Relaxed surfaces of TaMoB3 (Cmcm)

Miller indices refer to the conventional cell with roughly a = 3.3 Å, b = 19.2 Å, c = 3.1 Å. A slab's termination, or an adsorbate's site, needn't be the most stable one. Unless it was free, the lattice is the bulk crystal's, which may come from another functional.

A (131) slab with H added as an adsorbate (B60HMo20Ta20), relaxed in r2SCAN with the first 50 atoms held:
101
Lattice="8.9518 0 0 0.9698 10.1679 0 0 0 24.3636" pbc="T T F"
B 3.029 1.816 6.288
B 7.505 1.816 6.288
B 2.94 8.938 6.34
B 7.416 8.938 6.34
B 1.939 0.462 6.497
B 6.415 0.462 6.497
B 1.839 6.007 6.515
B 6.315 6.007 6.515
Mo 0.79 2.38 6.644
Mo 5.266 2.38 6.644
Ta 5.139 9.812 6.71
Ta 9.615 9.812 6.71
B 1.812 7.719 6.804
B 6.288 7.719 6.804
Ta 4.059 6.875 6.869
Ta 8.534 6.875 6.869
B 0.732 4.768 6.953
B 5.208 4.768 6.953
Mo 2.985 4.078 7.073
Mo 7.461 4.078 7.073
B 0.863 1.001 8.328
B 5.339 1.001 8.328
B 5.249 8.185 8.421
B 9.725 8.185 8.421
Mo 3.068 1.627 8.598
Mo 7.544 1.627 8.598
B 4.161 5.274 8.597
B 8.637 5.274 8.597
Ta 2.985 9.039 8.749
Ta 7.461 9.039 8.749
Ta 1.904 6.131 8.914
Ta 6.38 6.131 8.914
B 5.223 9.884 9.024
B 9.699 9.884 9.024
Mo 0.819 3.355 9.069
Mo 5.295 3.355 9.069
B 4.145 6.984 9.178
B 8.621 6.984 9.178
B 3.06 4.002 9.319
B 7.536 4.002 9.319
B 3.173 0.262 10.431
B 7.649 0.262 10.431
Mo 0.928 0.918 10.624
Mo 5.404 0.918 10.624
B 3.078 7.456 10.554
B 7.554 7.456 10.554
B 2.001 4.534 10.709
B 6.477 4.534 10.709
Ta 0.837 8.318 10.856
Ta 5.313 8.318 10.856
Ta 4.236 5.378 11.004
Ta 8.713 5.382 11.004
Mo 3.174 2.618 11.237
Mo 7.651 2.616 11.239
B 3.072 9.168 11.155
B 7.549 9.165 11.151
B 1.994 6.245 11.303
B 6.47 6.244 11.306
B 0.932 3.265 11.433
B 5.404 3.264 11.432
B 2.011 9.701 12.549
B 6.492 9.695 12.542
B 0.931 6.716 12.683
B 5.405 6.716 12.682
Mo 3.284 0.184 12.789
Mo 7.762 0.181 12.785
B 4.33 3.815 12.839
B 8.802 3.817 12.839
Ta 3.168 7.567 12.945
Ta 7.645 7.564 12.948
Ta 2.089 4.658 13.11
Ta 6.564 4.66 13.113
Mo 1.036 1.907 13.285
Mo 5.524 1.905 13.272
B 0.909 8.425 13.262
B 5.385 8.425 13.261
B 4.303 5.516 13.437
B 8.779 5.516 13.438
B 3.246 2.532 13.549
B 7.722 2.534 13.528
Mo 2.092 9.6 14.781
Mo 6.559 9.629 14.782
B 4.344 8.925 14.874
B 8.814 8.939 14.909
B 7.736 5.988 15.047
Ta 1.019 6.825 14.991
Ta 5.493 6.832 14.991
B 3.265 5.983 15.06
Mo 3.333 1.148 15.231
Mo 7.771 1.168 15.218
B 2.178 3.09 15.234
Ta 4.424 3.901 15.154
Ta 8.879 3.897 15.155
B 3.24 7.688 15.343
B 7.708 7.699 15.345
B 6.636 3.082 15.403
B 2.135 4.769 15.517
B 6.614 4.769 15.528
B 5.537 1.732 15.586
B 1.069 1.756 15.592
H 1.694 0.804 16.316

A (131) slab with H added as an adsorbate (B60HMo20Ta20), relaxed in r2SCAN with the first 50 atoms held:
101
Lattice="8.9518 0 0 0.9698 10.1679 0 0 0 24.3636" pbc="T T F"
B 3.029 1.816 6.288
B 7.505 1.816 6.288
B 2.94 8.938 6.34
B 7.416 8.938 6.34
B 1.939 0.462 6.497
B 6.415 0.462 6.497
B 1.839 6.007 6.515
B 6.315 6.007 6.515
Mo 0.79 2.38 6.644
Mo 5.266 2.38 6.644
Ta 5.139 9.812 6.71
Ta 9.615 9.812 6.71
B 1.812 7.719 6.804
B 6.288 7.719 6.804
Ta 4.059 6.875 6.869
Ta 8.534 6.875 6.869
B 0.732 4.768 6.953
B 5.208 4.768 6.953
Mo 2.985 4.078 7.073
Mo 7.461 4.078 7.073
B 0.863 1.001 8.328
B 5.339 1.001 8.328
B 5.249 8.185 8.421
B 9.725 8.185 8.421
Mo 3.068 1.627 8.598
Mo 7.544 1.627 8.598
B 4.161 5.274 8.597
B 8.637 5.274 8.597
Ta 2.985 9.039 8.749
Ta 7.461 9.039 8.749
Ta 1.904 6.131 8.914
Ta 6.38 6.131 8.914
B 5.223 9.884 9.024
B 9.699 9.884 9.024
Mo 0.819 3.355 9.069
Mo 5.295 3.355 9.069
B 4.145 6.984 9.178
B 8.621 6.984 9.178
B 3.06 4.002 9.319
B 7.536 4.002 9.319
B 3.173 0.262 10.431
B 7.649 0.262 10.431
Mo 0.928 0.918 10.624
Mo 5.404 0.918 10.624
B 3.078 7.456 10.554
B 7.554 7.456 10.554
B 2.001 4.534 10.709
B 6.477 4.534 10.709
Ta 0.837 8.318 10.856
Ta 5.313 8.318 10.856
Ta 4.237 5.38 11.01
Ta 8.715 5.383 11.006
Mo 3.175 2.623 11.248
Mo 7.646 2.619 11.237
B 3.072 9.171 11.151
B 7.549 9.166 11.151
B 1.997 6.244 11.309
B 6.472 6.242 11.309
B 0.934 3.269 11.43
B 5.405 3.266 11.435
B 2.014 9.704 12.546
B 6.491 9.698 12.546
B 0.929 6.719 12.683
B 5.406 6.717 12.686
Mo 3.286 0.178 12.799
Mo 7.761 0.184 12.787
B 4.332 3.817 12.847
B 8.797 3.816 12.832
Ta 3.17 7.57 12.945
Ta 7.648 7.568 12.949
Ta 2.076 4.667 13.139
Ta 6.567 4.659 13.119
Mo 1.037 1.91 13.263
Mo 5.509 1.9 13.271
B 0.911 8.435 13.254
B 5.389 8.424 13.262
B 4.303 5.514 13.449
B 8.782 5.513 13.44
B 7.719 2.519 13.513
B 3.238 2.549 13.558
Mo 2.089 9.614 14.794
Mo 6.562 9.622 14.79
B 4.341 8.933 14.94
B 8.819 8.942 14.921
B 3.288 5.988 14.97
B 7.742 5.984 15.035
Ta 5.503 6.839 14.992
Ta 1.012 6.865 14.978
Ta 8.842 3.852 15.131
Mo 3.324 1.131 15.213
Mo 7.789 1.168 15.226
B 2.176 3.047 15.221
Ta 4.446 3.889 15.167
B 3.239 7.685 15.348
B 7.721 7.696 15.353
B 6.635 3.076 15.504
B 2.196 4.746 15.549
B 6.618 4.768 15.538
B 1.085 1.703 15.562
B 5.552 1.726 15.592
H 1.407 5.172 16.453

A (131) slab with H added as an adsorbate (B60HMo20Ta20), relaxed in r2SCAN with the first 50 atoms held:
101
Lattice="8.9518 0 0 0.9698 10.1679 0 0 0 24.3636" pbc="T T F"
B 3.029 1.816 6.288
B 7.505 1.816 6.288
B 2.94 8.938 6.34
B 7.416 8.938 6.34
B 1.939 0.462 6.497
B 6.415 0.462 6.497
B 1.839 6.007 6.515
B 6.315 6.007 6.515
Mo 0.79 2.38 6.644
Mo 5.266 2.38 6.644
Ta 5.139 9.812 6.71
Ta 9.615 9.812 6.71
B 1.812 7.719 6.804
B 6.288 7.719 6.804
Ta 4.059 6.875 6.869
Ta 8.534 6.875 6.869
B 0.732 4.768 6.953
B 5.208 4.768 6.953
Mo 2.985 4.078 7.073
Mo 7.461 4.078 7.073
B 0.863 1.001 8.328
B 5.339 1.001 8.328
B 5.249 8.185 8.421
B 9.725 8.185 8.421
Mo 3.068 1.627 8.598
Mo 7.544 1.627 8.598
B 4.161 5.274 8.597
B 8.637 5.274 8.597
Ta 2.985 9.039 8.749
Ta 7.461 9.039 8.749
Ta 1.904 6.131 8.914
Ta 6.38 6.131 8.914
B 5.223 9.884 9.024
B 9.699 9.884 9.024
Mo 0.819 3.355 9.069
Mo 5.295 3.355 9.069
B 4.145 6.984 9.178
B 8.621 6.984 9.178
B 3.06 4.002 9.319
B 7.536 4.002 9.319
B 3.173 0.262 10.431
B 7.649 0.262 10.431
Mo 0.928 0.918 10.624
Mo 5.404 0.918 10.624
B 3.078 7.456 10.554
B 7.554 7.456 10.554
B 2.001 4.534 10.709
B 6.477 4.534 10.709
Ta 0.837 8.318 10.856
Ta 5.313 8.318 10.856
Ta 4.238 5.385 11.007
Ta 8.711 5.383 11.004
Mo 3.175 2.619 11.233
Mo 7.656 2.615 11.237
B 3.078 9.163 11.153
B 7.55 9.163 11.153
B 1.999 6.245 11.31
B 6.472 6.246 11.308
B 0.931 3.259 11.429
B 5.41 3.269 11.432
B 2.014 9.7 12.53
B 6.491 9.698 12.544
B 0.927 6.72 12.679
B 5.409 6.716 12.685
Mo 3.297 0.185 12.784
Mo 7.764 0.181 12.789
B 4.329 3.814 12.837
B 8.811 3.813 12.843
Ta 3.162 7.571 12.979
Ta 7.647 7.566 12.952
Ta 2.09 4.66 13.11
Ta 6.57 4.66 13.107
Mo 1.047 1.892 13.281
Mo 5.522 1.901 13.264
B 0.917 8.427 13.259
B 5.385 8.424 13.278
B 4.308 5.517 13.446
B 8.78 5.515 13.438
B 3.256 2.524 13.519
B 7.723 2.532 13.536
B 4.367 8.941 14.834
Mo 6.58 9.634 14.788
Mo 2.065 9.677 14.765
B 8.82 8.939 14.904
B 3.28 5.96 14.955
Ta 1 6.824 14.975
Ta 5.521 6.818 14.997
Ta 4.41 3.876 15.146
B 7.752 5.984 15.099
Mo 3.318 1.173 15.22
Mo 7.794 1.158 15.22
Ta 8.898 3.892 15.162
B 6.647 3.073 15.332
B 3.294 7.674 15.415
B 7.721 7.695 15.359
B 2.17 3.087 15.462
B 2.151 4.774 15.514
B 6.611 4.763 15.522
B 1.084 1.741 15.593
B 5.561 1.707 15.576
H 2.585 7.897 16.421

A (131) slab with Cl added as an adsorbate (B60ClMo20Ta20), relaxed in r2SCAN with the first 50 atoms held:
101
Lattice="8.9518 0 0 0.9698 10.1679 0 0 0 24.3636" pbc="T T F"
B 3.029 1.816 6.288
B 7.505 1.816 6.288
B 2.94 8.938 6.34
B 7.416 8.938 6.34
B 1.939 0.462 6.497
B 6.415 0.462 6.497
B 1.839 6.007 6.515
B 6.315 6.007 6.515
Mo 0.79 2.38 6.644
Mo 5.266 2.38 6.644
Ta 5.139 9.812 6.71
Ta 9.615 9.812 6.71
B 1.812 7.719 6.804
B 6.288 7.719 6.804
Ta 4.059 6.875 6.869
Ta 8.534 6.875 6.869
B 0.732 4.768 6.953
B 5.208 4.768 6.953
Mo 2.985 4.078 7.073
Mo 7.461 4.078 7.073
B 0.863 1.001 8.328
B 5.339 1.001 8.328
B 5.249 8.185 8.421
B 9.725 8.185 8.421
Mo 3.068 1.627 8.598
Mo 7.544 1.627 8.598
B 4.161 5.274 8.597
B 8.637 5.274 8.597
Ta 2.985 9.039 8.749
Ta 7.461 9.039 8.749
Ta 1.904 6.131 8.914
Ta 6.38 6.131 8.914
B 5.223 9.884 9.024
B 9.699 9.884 9.024
Mo 0.819 3.355 9.069
Mo 5.295 3.355 9.069
B 4.145 6.984 9.178
B 8.621 6.984 9.178
B 3.06 4.002 9.319
B 7.536 4.002 9.319
B 3.173 0.262 10.431
B 7.649 0.262 10.431
Mo 0.928 0.918 10.624
Mo 5.404 0.918 10.624
B 3.078 7.456 10.554
B 7.554 7.456 10.554
B 2.001 4.534 10.709
B 6.477 4.534 10.709
Ta 0.837 8.318 10.856
Ta 5.313 8.318 10.856
Ta 4.235 5.382 11.003
Ta 8.711 5.381 11.005
Mo 3.167 2.614 11.237
Mo 7.667 2.619 11.245
B 3.071 9.165 11.152
B 7.547 9.165 11.152
B 1.992 6.244 11.307
B 6.471 6.247 11.303
B 0.925 3.272 11.434
B 5.408 3.262 11.423
B 2.011 9.699 12.543
B 6.488 9.699 12.543
B 0.926 6.715 12.683
B 5.406 6.717 12.68
Mo 3.286 0.175 12.793
Mo 7.763 0.176 12.798
B 4.322 3.818 12.826
B 8.803 3.824 12.868
Ta 3.169 7.566 12.947
Ta 7.647 7.563 12.949
Ta 2.086 4.662 13.113
Ta 6.564 4.657 13.098
Mo 1.017 1.919 13.268
Mo 5.519 1.91 13.263
B 0.914 8.42 13.269
B 5.39 8.426 13.262
B 4.302 5.515 13.431
B 3.237 2.528 13.531
B 8.778 5.502 13.465
B 7.722 2.564 13.573
Mo 2.091 9.624 14.791
Mo 6.566 9.618 14.792
B 4.342 8.934 14.907
B 8.816 8.934 14.929
B 7.724 5.982 15.028
Ta 1.019 6.824 14.997
Ta 5.489 6.825 14.989
Ta 4.405 3.899 15.134
B 3.263 5.986 15.064
Mo 7.803 1.147 15.208
Mo 3.328 1.15 15.211
B 6.634 3.074 15.207
B 2.181 3.066 15.338
B 3.236 7.694 15.344
B 7.708 7.689 15.345
Ta 8.894 3.911 15.36
B 2.167 4.761 15.506
B 6.575 4.771 15.485
B 1.095 1.693 15.564
B 5.557 1.706 15.558
Cl 8.739 3.991 17.737

A (131) slab with Cl added as an adsorbate (B60ClMo20Ta20), relaxed in r2SCAN with the first 50 atoms held:
101
Lattice="8.9518 0 0 0.9698 10.1679 0 0 0 24.3636" pbc="T T F"
B 3.029 1.816 6.288
B 7.505 1.816 6.288
B 2.94 8.938 6.34
B 7.416 8.938 6.34
B 1.939 0.462 6.497
B 6.415 0.462 6.497
B 1.839 6.007 6.515
B 6.315 6.007 6.515
Mo 0.79 2.38 6.644
Mo 5.266 2.38 6.644
Ta 5.139 9.812 6.71
Ta 9.615 9.812 6.71
B 1.812 7.719 6.804
B 6.288 7.719 6.804
Ta 4.059 6.875 6.869
Ta 8.534 6.875 6.869
B 0.732 4.768 6.953
B 5.208 4.768 6.953
Mo 2.985 4.078 7.073
Mo 7.461 4.078 7.073
B 0.863 1.001 8.328
B 5.339 1.001 8.328
B 5.249 8.185 8.421
B 9.725 8.185 8.421
Mo 3.068 1.627 8.598
Mo 7.544 1.627 8.598
B 4.161 5.274 8.597
B 8.637 5.274 8.597
Ta 2.985 9.039 8.749
Ta 7.461 9.039 8.749
Ta 1.904 6.131 8.914
Ta 6.38 6.131 8.914
B 5.223 9.884 9.024
B 9.699 9.884 9.024
Mo 0.819 3.355 9.069
Mo 5.295 3.355 9.069
B 4.145 6.984 9.178
B 8.621 6.984 9.178
B 3.06 4.002 9.319
B 7.536 4.002 9.319
B 3.173 0.262 10.431
B 7.649 0.262 10.431
Mo 0.928 0.918 10.624
Mo 5.404 0.918 10.624
B 3.078 7.456 10.554
B 7.554 7.456 10.554
B 2.001 4.534 10.709
B 6.477 4.534 10.709
Ta 0.837 8.318 10.856
Ta 5.313 8.318 10.856
Ta 4.233 5.382 11.003
Ta 8.714 5.384 11.004
Mo 3.185 2.62 11.246
Mo 7.649 2.619 11.231
B 3.072 9.163 11.153
B 7.548 9.165 11.153
B 1.996 6.25 11.304
B 6.467 6.247 11.31
B 0.934 3.27 11.428
B 5.405 3.269 11.433
B 2.014 9.705 12.543
B 6.484 9.701 12.546
B 0.933 6.719 12.683
B 5.401 6.719 12.686
Mo 3.288 0.162 12.764
Mo 7.759 0.181 12.784
B 8.796 3.823 12.825
B 4.323 3.815 12.855
Ta 3.173 7.568 12.948
Ta 7.648 7.565 12.949
Ta 2.089 4.658 13.1
Ta 6.557 4.656 13.122
Mo 1.039 1.908 13.262
Mo 5.501 1.906 13.272
B 0.914 8.433 13.27
B 5.386 8.427 13.272
B 8.775 5.518 13.435
B 7.721 2.532 13.52
B 4.299 5.512 13.455
B 3.243 2.522 13.57
Mo 2.115 9.638 14.792
Mo 6.57 9.617 14.795
B 4.35 8.946 14.925
B 8.823 8.936 14.889
Ta 1.019 6.83 14.991
Ta 5.49 6.825 15
B 2.12 3.09 15.079
Ta 8.865 3.901 15.137
B 3.258 5.983 15.09
B 7.734 5.985 15.06
Mo 7.818 1.152 15.21
Ta 4.403 3.881 15.227
Mo 3.308 1.2 15.317
B 3.237 7.7 15.348
B 7.713 7.697 15.347
B 6.66 3.067 15.366
B 5.663 1.648 15.51
B 2.114 4.763 15.493
B 6.617 4.757 15.538
B 1.074 1.727 15.569
Cl 3.918 2.644 17.424

A (131) slab with Cl added as an adsorbate (B60ClMo20Ta20), relaxed in r2SCAN with the first 50 atoms held:
101
Lattice="8.9518 0 0 0.9698 10.1679 0 0 0 24.3636" pbc="T T F"
B 3.029 1.816 6.288
B 7.505 1.816 6.288
B 2.94 8.938 6.34
B 7.416 8.938 6.34
B 1.939 0.462 6.497
B 6.415 0.462 6.497
B 1.839 6.007 6.515
B 6.315 6.007 6.515
Mo 0.79 2.38 6.644
Mo 5.266 2.38 6.644
Ta 5.139 9.812 6.71
Ta 9.615 9.812 6.71
B 1.812 7.719 6.804
B 6.288 7.719 6.804
Ta 4.059 6.875 6.869
Ta 8.534 6.875 6.869
B 0.732 4.768 6.953
B 5.208 4.768 6.953
Mo 2.985 4.078 7.073
Mo 7.461 4.078 7.073
B 0.863 1.001 8.328
B 5.339 1.001 8.328
B 5.249 8.185 8.421
B 9.725 8.185 8.421
Mo 3.068 1.627 8.598
Mo 7.544 1.627 8.598
B 4.161 5.274 8.597
B 8.637 5.274 8.597
Ta 2.985 9.039 8.749
Ta 7.461 9.039 8.749
Ta 1.904 6.131 8.914
Ta 6.38 6.131 8.914
B 5.223 9.884 9.024
B 9.699 9.884 9.024
Mo 0.819 3.355 9.069
Mo 5.295 3.355 9.069
B 4.145 6.984 9.178
B 8.621 6.984 9.178
B 3.06 4.002 9.319
B 7.536 4.002 9.319
B 3.173 0.262 10.431
B 7.649 0.262 10.431
Mo 0.928 0.918 10.624
Mo 5.404 0.918 10.624
B 3.078 7.456 10.554
B 7.554 7.456 10.554
B 2.001 4.534 10.709
B 6.477 4.534 10.709
Ta 0.837 8.318 10.856
Ta 5.313 8.318 10.856
Ta 4.242 5.384 11.015
Ta 8.714 5.385 10.999
B 3.073 9.168 11.148
Mo 3.182 2.616 11.243
Mo 7.647 2.612 11.232
B 7.546 9.167 11.157
B 1.995 6.246 11.305
B 6.469 6.246 11.308
B 0.931 3.259 11.422
B 5.402 3.266 11.437
B 2.013 9.697 12.54
B 6.485 9.7 12.552
B 0.921 6.72 12.675
B 5.406 6.715 12.701
Mo 3.29 0.174 12.799
Mo 7.763 0.175 12.795
B 8.806 3.812 12.828
B 4.333 3.822 12.861
Ta 3.167 7.57 12.938
Ta 7.635 7.565 12.959
Ta 2.089 4.661 13.101
Ta 6.571 4.656 13.101
Mo 1.049 1.899 13.259
Mo 5.504 1.91 13.274
B 0.91 8.427 13.261
B 5.384 8.419 13.285
B 8.781 5.516 13.423
B 7.729 2.514 13.515
B 4.309 5.514 13.458
B 3.247 2.545 13.551
Mo 2.086 9.627 14.793
Mo 6.563 9.62 14.807
B 3.204 5.994 14.878
B 8.808 8.932 14.916
Ta 1.001 6.835 14.984
B 4.331 8.94 14.953
Ta 8.882 3.888 15.136
B 7.75 5.986 15.091
Ta 5.474 6.804 15.072
Mo 3.316 1.169 15.223
Mo 7.792 1.15 15.211
Ta 4.41 3.936 15.227
B 3.208 7.695 15.322
B 2.166 3.087 15.39
B 6.652 3.056 15.404
B 6.707 4.716 15.435
B 7.707 7.691 15.372
B 2.12 4.777 15.493
B 1.077 1.722 15.574
B 5.554 1.707 15.592
Cl 4.864 5.545 17.325
